Relaxed structures: I41/amd Sn(110) on Cmcm CaAg(010)

3 cells of Sn(110) on 2 of CaAg(010), with [1-1-3] along [10-1]; the film is strained by −1.7% and −3.6% in the plane and +2.4% along its normal. The learned potential PET-MAD placed the film on the substrate, for up to three pairs of terminations. DFT then relaxed up to 6 Å on each side of the interface, with the rest of the substrate held and the rest of the film rigid, and the same atoms of each slab alone.

The interface (Ag12Ca12Sn18), relaxed in r2SCAN+rVV10:
42
Lattice="3.9794 4.6953 0 -3.9794 4.6953 0 0 0 40.32" pbc="T T F"
Ca 0.002 1.175 6.626
Ca 0.002 5.87 6.626
Ag -1.992 3.523 7.401
Ag 1.988 3.523 7.401
Ag -1.99 5.869 9.019
Ag 1.99 5.869 9.019
Ca -0.003 3.521 9.782
Ca -0.003 8.216 9.782
Ca -1.99 5.869 12.189
Ca 1.99 5.869 12.189
Ag 0 3.522 12.965
Ag 0 8.217 12.965
Ag 0 1.174 14.614
Ag 0 5.869 14.614
Ca -1.99 3.522 15.389
Ca 1.99 3.522 15.389
Ca -0.014 1.216 17.806
Ca -0.011 5.854 17.84
Ag -2.058 3.539 18.615
Ag 2.032 3.538 18.581
Ag -2.095 5.909 20.227
Ag 2.049 5.872 20.231
Ca -0.035 3.629 21.018
Ca -0.016 8.154 21.116
Sn 1.924 5.265 23.12
Sn -2.114 6.545 23.1
Sn -1.967 3.562 23.581
Sn -0.093 1.284 25.268
Sn -0.222 7.537 25.253
Sn 0.047 4.51 25.375
Sn 1.913 3.604 27.491
Sn -2.077 5.177 27.487
Sn 1.886 6.783 27.471
Sn -0.074 2.794 29.585
Sn -0.074 5.924 29.585
Sn -0.074 9.054 29.585
Sn -2.062 3.564 31.749
Sn 1.917 5.129 31.749
Sn -2.062 6.694 31.749
Sn -0.074 1.221 33.807
Sn -0.074 4.351 33.807
Sn -0.074 7.482 33.807

The strained slab of I41/amd Sn(110) alone (Sn18), relaxed in r2SCAN+rVV10:
18
Lattice="3.9794 4.6953 0 -3.9794 4.6953 0 0 0 24" pbc="T T F"
Sn -1.883 3.241 6.736
Sn 2.094 4.807 6.737
Sn -1.883 6.372 6.735
Sn -0.084 1.556 8.742
Sn -0.085 4.687 8.743
Sn -0.085 7.817 8.742
Sn 1.851 3.437 10.931
Sn -2.128 5.002 10.931
Sn 1.851 6.567 10.931
Sn -0.272 3.082 13.025
Sn 3.707 4.647 13.025
Sn -0.272 6.212 13.025
Sn 1.719 2.287 15.188
Sn -2.261 3.852 15.188
Sn 1.719 5.417 15.188
Sn -0.273 1.509 17.247
Sn -0.273 4.639 17.247
Sn -0.273 7.769 17.247
